Relaxed structures: Pm-3m ScF3(110) on Fm-3m K2Te(110)

2 cells of ScF3(110) on 1 of K2Te(110), with [1-10] along [1-10]; the film is strained by +0.8% and +0.8% in the plane and −0.7% along its normal. The learned potential PET-MAD placed the film on the substrate, for up to three pairs of terminations. DFT then relaxed up to 6 Å on each side of the interface, with the rest of the substrate held and the rest of the film rigid, and the same atoms of each slab alone.

The interface (42 F, 14 K, 14 Sc and 7 Te atoms), relaxed in r2SCAN+rVV10:
77
Lattice="5.7496 0 0 0 8.1311 0 0 0 51.84" pbc="T T F"
K 2.869 1.867 6.685
K 2.871 6.262 6.681
Te 5.744 8.13 6.751
Te 2.869 4.066 9.422
K 5.747 2.044 9.518
K 5.747 6.087 9.52
Te 0 0 12.345
K 2.875 2.033 12.345
K 2.875 6.098 12.345
K 0 2.033 15.22
Te 2.875 4.066 15.22
K 0 6.098 15.22
Te 0 0 18.095
K 2.875 2.033 18.095
K 2.875 6.098 18.095
K 5.729 2.076 20.918
K 5.729 6.056 20.918
Te 2.866 4.067 20.968
Te 5.571 8.13 23.682
K 2.737 1.945 23.862
K 2.735 6.187 23.879
F 1.707 4.06 24.981
F 2.529 0.014 25.625
Sc 0.784 0.004 26.429
F 0.686 2.072 26.575
F 0.711 6.064 26.566
Sc 0.788 4.067 26.652
F 4.808 4.078 27.657
F 4.923 8.124 27.743
F 2.121 4.061 28.038
F 1.988 0.004 28.137
Sc 3.629 0.002 29.268
F 3.697 2.053 29.302
F 3.688 6.082 29.307
Sc 3.667 4.068 29.351
F 2.224 0.002 30.723
F 5.099 0.002 30.723
F 2.224 4.067 30.723
F 5.099 4.067 30.723
Sc 0.787 0.002 32.139
F 0.787 2.035 32.139
Sc 0.787 4.067 32.139
F 0.787 6.1 32.139
F 2.224 0.002 33.554
F 5.099 0.002 33.554
F 2.224 4.067 33.554
F 5.099 4.067 33.554
Sc 3.662 0.002 34.97
F 3.662 2.035 34.97
Sc 3.662 4.067 34.97
F 3.662 6.1 34.97
F 2.224 0.002 36.386
F 5.099 0.002 36.386
F 2.224 4.067 36.386
F 5.099 4.067 36.386
Sc 0.787 0.002 37.801
F 0.787 2.035 37.801
Sc 0.787 4.067 37.801
F 0.787 6.1 37.801
F 2.224 0.002 39.217
F 5.099 0.002 39.217
F 2.224 4.067 39.217
F 5.099 4.067 39.217
F 3.66 2.033 40.58
Sc 3.661 4.064 40.618
F 3.66 6.098 40.58
Sc 3.661 8.13 40.618
F 2.34 0.007 42.115
F 4.981 0.005 42.117
F 2.34 4.072 42.115
F 4.981 4.071 42.117
F 0.782 2.039 43.206
F 0.782 6.105 43.206
Sc 0.785 0.005 43.355
Sc 0.785 4.071 43.355
F 0.771 0.015 45.179
F 0.771 4.081 45.179

The strained slab of Pm-3m ScF3(110) alone (42 F and 14 Sc atoms), relaxed in r2SCAN+rVV10:
56
Lattice="5.7496 0 0 0 8.1311 0 0 0 33.6" pbc="T T F"
F 0.79 0.011 6.582
F 0.771 4.073 6.582
Sc 0.785 0.008 8.398
Sc 0.783 4.074 8.398
F 0.784 2.04 8.585
F 0.782 6.106 8.582
F 2.342 0.004 9.649
F 2.341 4.073 9.65
F 4.983 0.006 9.657
F 4.982 4.071 9.656
Sc 3.659 0.002 11.152
F 3.656 2.036 11.191
Sc 3.658 4.068 11.152
F 3.657 6.101 11.192
F 2.221 0.002 12.554
F 5.096 0.002 12.554
F 2.221 4.068 12.554
F 5.096 4.068 12.554
Sc 0.783 0.002 13.97
F 0.783 2.035 13.97
Sc 0.783 4.068 13.97
F 0.783 6.101 13.97
F 2.221 0.002 15.386
F 5.096 0.002 15.386
F 2.221 4.068 15.386
F 5.096 4.068 15.386
Sc 3.658 0.002 16.801
F 3.658 2.035 16.801
Sc 3.658 4.068 16.801
F 3.658 6.101 16.801
F 2.221 0.002 18.217
F 5.096 0.002 18.217
F 2.221 4.068 18.217
F 5.096 4.068 18.217
Sc 0.783 0.002 19.633
F 0.783 2.035 19.633
Sc 0.783 4.068 19.633
F 0.783 6.101 19.633
F 2.221 0.002 21.048
F 5.096 0.002 21.048
F 2.221 4.068 21.048
F 5.096 4.068 21.048
F 3.656 2.033 22.411
Sc 3.658 4.065 22.449
F 3.656 6.099 22.411
Sc 3.658 8.13 22.449
F 2.337 0.007 23.947
F 4.977 0.006 23.949
F 2.337 4.073 23.947
F 4.977 4.071 23.949
F 0.778 2.039 25.038
F 0.778 6.105 25.038
Sc 0.782 0.006 25.187
Sc 0.782 4.072 25.187
F 0.768 0.015 27.011
F 0.768 4.081 27.011
